Relaxed crystal structures

Ta3VRu2 (Cmmm), relaxed in r2SCAN:
{"group": "Cmmm", "cell": {"a": 4.446, "b": 13.324, "c": 6.305}, "sites": [["Ta", "4k", 0, 0, 0.2451], ["Ta", "8n", 0, 0.3315, 0.2446], ["V", "4i", 0, 0.1658, 0], ["Ru", "2b", 0.5, 0, 0], ["Ru", "2c", 0.5, 0, 0.5], ["Ru", "4j", 0, 0.1656, 0.5]]}

TaV2C (C2/m), relaxed in r2SCAN:
{"group": "C2/m", "cell": {"a": 4.901, "b": 2.992, "c": 7.12, "beta": 105.13}, "sites": [["Ta", "2c", 0, 0, 0.5], ["V", "4i", 0.3949, 0, 0.1641], ["C", "2a", 0, 0, 0]]}
